Relaxed point defects in LiBeP (F-43m)

Each is one defect in a periodic cell, named by the atoms that it adds and removes. Nearby atoms may have rearranged, and its site needn't be the most stable one. Unless it was free, the lattice is the bulk crystal's, which may come from another functional.

Be in place of one Li atom (Be40Li38P39, charge +1), relaxed in r2SCAN:
117
Lattice="-8.0487 5.3658 8.0487 -8.0487 -8.0487 5.3658 8.0487 5.3658 8.0487" pbc="T T T"
P -1.276 -1.278 1.272
Be -2.741 -2.75 2.74
Li -2.674 -0.021 2.671
Be 0.004 -0.005 2.687
P -4.017 -1.361 4.017
P -1.333 1.329 4.011
Be -5.307 2.625 5.297
Li -5.377 -5.376 5.385
Be -5.378 -2.697 5.377
Li -2.687 -2.692 5.388
Li -5.363 -0.023 5.355
Be -2.669 -0.013 5.35
Li 0.007 -0.003 5.37
Li -2.661 2.678 5.355
Be 0.009 2.674 5.371
Li 2.686 2.685 5.391
P -6.774 -6.775 6.642
P -4.033 -4.03 6.724
P -6.709 -1.341 6.705
P -1.341 -1.342 6.706
P -4.034 1.348 6.687
P 1.342 1.339 6.716
P -1.341 4.022 6.705
P 4.036 4.035 6.713
P -6.775 4.092 6.767
Li -8.033 -5.374 8.043
Be -8.046 -2.689 8.043
Li -8.056 -0.007 8.045
Be -5.378 0.014 8.035
Li -2.686 0.009 8.023
Be -8.051 2.677 8.043
Li -5.376 2.693 8.025
Be -2.693 2.694 8.036
Be 0.001 5.365 8.047
Be 5.362 5.366 8.047
Be -5.307 -5.308 8.113
Li -5.364 -2.659 8.056
Be -2.67 -2.67 8.061
Be -0.001 -0.004 8.053
Li -0.004 2.68 8.054
Be 2.683 2.686 8.058
P -6.695 -4.03 9.386
P -9.392 -1.353 9.386
P -4.017 -1.322 9.394
P -1.355 1.34 9.394
P -6.717 1.352 9.377
P -4.038 4.032 9.378
P 1.339 4.024 9.391
Be -10.731 -2.694 10.734
Li -8.046 -2.691 10.727
Be -5.355 -2.672 10.741
Li -2.673 -2.662 10.739
Li -10.736 -0.027 10.732
Be -8.057 -0.007 10.722
Li -5.39 0.009 10.725
Li -0.017 -0.005 10.737
Be -2.741 0.066 10.672
Li -8.066 2.688 10.722
Be -5.375 2.693 10.712
Li -2.687 2.71 10.728
Be -0.009 2.69 10.739
Li 2.659 2.674 10.735
Li -5.372 5.382 10.726
Be -2.682 5.377 10.726
Li 0.003 5.374 10.733
Be 2.694 5.354 10.719
P -1.276 -1.406 12.139
P -12.085 -1.349 12.081
P -6.709 -1.342 12.068
P -9.404 1.343 12.066
P -4.022 1.341 12.059
P 1.332 1.331 12.083
P -6.71 4.025 12.061
P -1.343 4.036 12.073
P -4.028 6.72 12.071
P 1.355 6.712 12.073
Be -13.41 -2.683 13.413
Li -10.725 -2.683 13.413
Li -5.374 -2.683 13.413
Be -0.001 -2.683 13.412
Be -10.741 -0.01 13.425
Li -8.053 0.002 13.405
Be -5.366 -0.004 13.402
Li -2.679 -0.004 13.396
Be -0.002 0.005 13.418
Be -8.051 2.686 13.408
Li -5.364 2.686 13.403
Be -2.678 2.688 13.411
Li -0.008 2.69 13.415
Be -5.37 5.368 13.418
Li -2.687 5.376 13.415
Be 0.003 5.371 13.417
Be -2.672 8.067 13.423
Li 0.015 8.056 13.418
P -4.014 -1.351 14.747
P -6.707 1.343 14.743
P -9.389 -1.339 14.755
P -1.34 1.33 14.752
P -4.025 4.025 14.754
P -1.339 6.719 14.756
Li -10.709 0.005 16.104
Be -8.039 0.008 16.089
Li -5.363 -0.002 16.069
Be -2.672 -0.018 16.086
Li -8.042 2.685 16.089
Be -5.371 2.681 16.091
Li -2.687 2.673 16.093
Li -5.363 5.363 16.105
Be -2.677 5.361 16.098
Li -2.68 8.053 16.113
P -4.028 1.328 17.437
P -9.382 1.353 17.447
P -6.711 4.022 17.449
P -4.022 6.707 17.45
Be -8.045 2.687 18.772
Li -5.371 2.666 18.783
Be -5.375 5.355 18.797

One interstitial Li atom (Be39Li40P39, charge +1), relaxed in r2SCAN:
118
Lattice="-8.0487 5.3658 8.0487 -8.0487 -8.0487 5.3658 8.0487 5.3658 8.0487" pbc="T T T"
P -1.311 -1.374 1.307
Li -2.609 -0.074 2.609
Be -2.664 -2.699 2.661
Be 0.02 -0.02 2.662
P -4.026 -1.311 4.025
Li -4.022 1.343 4.024
P -1.371 1.343 4.026
Li -5.367 -5.374 5.367
Be -5.386 -2.702 5.387
Li -2.691 -2.69 5.363
Li -5.441 -0.073 5.44
Be -2.635 -0.047 5.418
Li 0.009 0.009 5.362
Be -5.414 2.731 5.415
Be 0.02 2.703 5.389
Li 2.691 2.683 5.368
Li -2.609 2.758 5.442
P -6.707 -6.717 6.706
P -4.034 -4.024 6.706
P -6.74 -1.375 6.739
P -1.345 -1.336 6.706
P -4.024 1.341 6.679
P 1.343 1.351 6.709
P -6.705 4.021 6.702
P 4.032 4.027 6.706
P -1.31 4.057 6.743
Be -2.695 -2.684 8.047
Be 0.003 0.013 8.049
Be -8.037 2.659 8.036
Be 2.695 2.686 8.049
Be 5.387 5.345 8.029
Be -5.354 5.362 8.05
Li -8.039 -5.374 8.052
Be -5.369 -5.374 8.053
Be -8.06 -2.697 8.072
Li -5.367 -2.699 8.065
Li -8.065 -0.004 8.063
Be -5.384 -0.023 8.067
Li -2.687 0.006 8.059
Li -5.36 2.679 8.057
Be -2.662 2.703 8.07
Li 0.01 2.679 8.062
P -6.712 -4.031 9.402
P -9.398 -1.348 9.402
P -4.029 -1.34 9.387
P -6.702 1.329 9.385
P -1.341 1.347 9.395
P -4.017 4.021 9.391
P 1.345 4.027 9.396
Li -8.034 -2.669 10.736
Be -5.362 -2.682 10.739
Li -2.683 -2.683 10.723
Li -10.737 0.001 10.732
Be -8.049 -0.001 10.733
Li -5.362 0 10.733
Be -2.683 0 10.733
Li 0 -0.001 10.732
Li -8.034 2.669 10.728
Be -5.362 2.681 10.725
Li -2.683 2.682 10.741
Be -0.001 2.683 10.745
Li 2.686 2.674 10.738
Be 2.635 5.317 10.684
Li -5.357 5.364 10.729
Be -2.679 5.369 10.74
Li -0.01 5.369 10.74
Be -10.713 -2.666 10.756
P -12.07 -1.344 12.073
P -6.701 -1.331 12.08
P -1.342 -1.348 12.069
P -9.398 1.348 12.063
P -4.029 1.34 12.077
P 1.341 1.338 12.079
P -6.711 4.031 12.061
P -1.344 4.023 12.083
P -4.025 6.706 12.073
P 1.368 6.708 12.074
Li -10.734 -2.667 13.432
Be -8.037 -2.66 13.43
Li -5.359 -2.68 13.407
Be -10.735 0.007 13.414
Li -8.065 0.003 13.401
Be -5.383 0.022 13.399
Li -2.687 -0.007 13.406
Be 0.002 -0.013 13.415
Be -8.06 2.698 13.392
Li -5.366 2.699 13.399
Be -2.694 2.682 13.418
Li -0.011 2.671 13.411
Be -0.019 5.344 13.435
Be -5.369 5.373 13.411
Li -2.693 5.363 13.416
Be -2.679 8.044 13.407
Li -0.011 8.046 13.408
P -6.74 1.376 14.724
P -1.339 6.695 14.75
P -9.389 -1.33 14.763
P -4.024 -1.342 14.786
P -1.345 1.336 14.759
P -4.033 4.024 14.759
Be -2.633 0.048 16.049
Li -5.442 0.074 16.024
Li -10.743 0.002 16.097
Be -8.068 0.021 16.078
Li -8.06 2.695 16.101
Be -5.385 2.702 16.077
Li -2.691 2.69 16.101
Li -5.367 5.375 16.097
Be -2.686 5.359 16.1
Li -2.684 8.033 16.08
P -9.392 1.342 17.429
P -4.026 1.312 17.44
P -6.707 4.028 17.433
P -4.021 6.711 17.44
Be -8.05 2.683 18.768
Li -5.362 2.693 18.775
Be -5.364 5.366 18.781
Li -8.039 2.686 21.451

One Li vacancy (Be39Li38P39, charge -1), relaxed in r2SCAN:
116
Lattice="-8.0487 5.3658 8.0487 -8.0487 -8.0487 5.3658 8.0487 5.3658 8.0487" pbc="T T T"
P -1.299 -1.297 1.3
Be -2.645 -2.643 2.643
Be -0.001 0.002 2.605
Li -2.66 -0.013 2.662
P -4.02 -1.329 4.021
P -1.353 1.352 4.023
Li -0.003 0 5.343
Li 2.683 2.68 5.348
Li -5.391 -5.386 5.378
Be -5.364 -2.683 5.354
Li -2.683 -2.68 5.357
Li -5.369 0.009 5.368
Be -2.685 0.012 5.365
Be -5.404 2.722 5.405
Li -2.698 2.689 5.367
Be -0.01 2.684 5.356
P -6.751 -6.749 6.662
P -4.031 -4.028 6.694
P -6.713 -1.341 6.707
P -1.339 -1.341 6.707
P -4.03 1.345 6.719
P 1.338 1.341 6.695
P -1.35 4.03 6.71
P 4.028 4.017 6.693
P -6.751 4.066 6.75
Li -8.037 -5.389 8.025
Be -5.404 -5.405 8.008
Be -8.057 -2.685 8.047
Li -5.368 -2.691 8.045
Be -2.685 -2.694 8.049
Li -8.048 0.023 8.047
Li -5.39 2.704 8.035
Li 0.001 2.683 8.045
Be 2.694 2.685 8.033
Be -8.047 2.762 8.05
Be -5.444 5.366 8.049
Li -2.711 5.366 8.048
Be 0 5.366 8.049
Li 2.71 5.366 8.048
Be 5.446 5.366 8.048
Be -5.364 0.001 8.06
Li -2.683 -0.002 8.057
Be 0.009 -0.001 8.051
Be -2.687 2.679 8.061
P -6.72 -4.028 9.382
P -4.02 -1.353 9.393
P -9.389 -1.329 9.389
P -6.698 1.343 9.4
P -1.331 1.334 9.394
P -4.03 4.01 9.397
P 1.349 4.029 9.384
Be -10.742 -2.667 10.734
Li -8.051 -2.679 10.73
Be -5.361 -2.695 10.728
Li -10.733 0.017 10.727
Be -8.038 0.01 10.733
Li -5.353 -0.002 10.736
Li -8.062 2.707 10.708
Be -5.359 2.674 10.741
Li -2.685 2.667 10.735
Be 0.011 2.674 10.731
Li 2.696 2.685 10.726
Li -5.393 5.375 10.704
Be -2.694 5.351 10.729
Li -0.002 5.364 10.732
Be 2.689 5.378 10.735
Li -2.66 -2.669 10.751
Be -2.645 -0.039 10.771
Li -0.014 -0.023 10.755
P -1.3 -1.384 12.114
P -12.079 -1.328 12.065
P -6.701 -1.344 12.078
P -9.38 1.35 12.068
P -4.015 1.328 12.09
P 1.35 1.341 12.062
P -6.703 4.015 12.068
P -1.34 4.014 12.073
P -4.036 6.69 12.059
P 1.329 6.713 12.08
Be 0.001 -0.077 13.413
Be -10.737 0.004 13.402
Li -8.049 0.001 13.417
Be -5.355 -0.002 13.43
Li -2.658 -0.026 13.405
Be -8.04 2.685 13.412
Li -5.365 2.678 13.417
Be -2.681 2.671 13.423
Li 0.001 2.661 13.415
Be -5.368 5.357 13.401
Li -2.686 5.364 13.408
Be -0.008 5.369 13.416
Be -2.689 8.04 13.405
Li 0.011 8.073 13.437
P -1.348 6.713 14.745
P -9.399 -1.347 14.751
P -4.021 -1.333 14.769
P -6.711 1.343 14.767
P -1.349 1.337 14.765
P -4.025 4.025 14.755
Li -10.747 -0.005 16.094
Be -8.06 -0.001 16.107
Li -5.366 0.004 16.114
Be -2.69 0.009 16.107
Li -8.052 2.684 16.12
Be -5.368 2.693 16.11
Li -2.686 2.686 16.102
Li -5.364 5.372 16.094
Be -2.68 5.379 16.088
Li -2.657 8.076 16.106
P -9.401 1.332 17.439
P -6.703 4.035 17.443
P -4.015 6.721 17.421
P -4.036 1.36 17.452
Li -5.393 2.675 18.807
Be -5.358 5.376 18.771
Be -8.05 2.682 18.859

Li in place of one Be atom (Be38Li40P39, charge -1), relaxed in r2SCAN:
117
Lattice="-8.0487 5.3658 8.0487 -8.0487 -8.0487 5.3658 8.0487 5.3658 8.0487" pbc="T T T"
P -1.364 -1.363 1.332
Be -0.004 -0.004 2.632
Be -2.684 -2.68 2.658
Li -2.67 0.017 2.668
P -4.02 -1.316 3.996
P -1.337 1.362 4.015
Li -2.616 -2.61 5.303
Li 0.032 0.034 5.343
Li 2.684 2.684 5.294
Li -5.368 -5.364 5.439
Be -5.31 -2.677 5.358
Li -5.358 -0.005 5.37
Be -2.664 0.028 5.355
Be -5.371 2.673 5.365
Li -2.678 2.691 5.373
Be -0.008 2.74 5.382
P -6.8 -6.8 6.613
P -3.93 -3.93 6.615
P -6.691 -1.348 6.72
P -1.306 -1.304 6.694
P -4.021 1.344 6.707
P 1.356 1.363 6.711
P -6.712 3.993 6.682
P -1.376 4.04 6.746
P 4.008 4.014 6.701
Be -2.671 -2.671 7.993
Be -5.359 -0.013 8.048
Li -2.678 0 8.045
Be 0.013 0.016 8.033
Be -8.044 2.655 8.047
Be 2.678 2.687 8.038
Be -5.417 5.356 8.044
Li 2.676 5.364 8.046
Li -7.974 -5.367 8.052
Li -5.365 -5.366 8.051
Li -5.365 -2.756 8.05
Be -8.055 -2.679 8.104
Li -8.035 -0.017 8.065
Li -5.362 2.684 8.05
Be -2.693 2.7 8.067
Li -0.004 2.688 8.05
Be -0.015 5.38 8.079
P -9.414 -1.319 9.406
P -4.037 -1.341 9.371
P -6.696 1.34 9.392
P -1.341 1.341 9.393
P -4.038 4.023 9.411
P 1.338 4.027 9.395
P -6.802 -3.931 9.486
Be -5.418 -2.673 10.739
Li -2.712 -2.709 10.699
Be -8.045 0.026 10.736
Li -5.362 -0.002 10.733
Be -2.694 -0.019 10.718
Li -0.003 -0.007 10.732
Li -8.032 2.7 10.719
Be -5.359 2.695 10.737
Li -2.68 2.682 10.74
Li 2.68 2.683 10.735
Li -5.364 5.439 10.733
Li -0.005 5.362 10.741
Be 2.69 5.37 10.725
Be -10.756 -2.67 10.757
Li -8.115 -2.618 10.806
Li -10.747 0.015 10.75
Be 0.012 2.667 10.751
Be -2.673 5.354 10.793
P -1.375 -1.357 12.036
P -12.091 -1.329 12.081
P -6.71 -1.312 12.1
P -4.021 1.338 12.077
P 1.354 1.322 12.073
P -9.365 1.354 12.052
P -6.688 4.032 12.065
P -1.309 3.989 12.089
P 1.347 6.699 12.071
P -3.93 6.613 12.17
Li -10.763 -2.657 13.448
Be -2.707 -2.695 13.394
Be -0.009 -0.057 13.403
Li -8.061 0.017 13.432
Be -5.369 0.008 13.421
Li -2.677 -0.008 13.412
Be -10.724 0.054 13.41
Be -8.021 2.705 13.404
Li -5.358 2.688 13.415
Be -2.667 2.655 13.433
Li 0.029 2.65 13.442
Be 0.027 5.344 13.43
Be -5.31 5.36 13.428
Be -2.674 7.995 13.421
Li -0.014 8.031 13.4
Li -2.617 5.293 13.483
P -9.394 -1.328 14.776
P -4.03 -1.338 14.751
P -6.701 1.349 14.762
P -1.338 1.321 14.769
P -4.018 3.996 14.79
P -1.318 6.695 14.781
Li -0.065 10.667 16.026
Li -10.807 -0.002 16.097
Be -8.06 0 16.1
Li -5.366 0 16.1
Be -2.669 0 16.1
Li -8.055 2.687 16.092
Be -5.358 2.678 16.109
Li -2.668 2.665 16.118
Li -5.37 5.365 16.096
Be -2.684 5.363 16.128
Li -2.698 8.035 16.083
P -9.394 1.327 17.421
P -6.71 4.021 17.437
P -4.036 6.708 17.44
P -4.03 1.337 17.45
Be -8.064 2.667 18.754
Li -5.373 2.685 18.788
Be -5.37 5.363 18.794
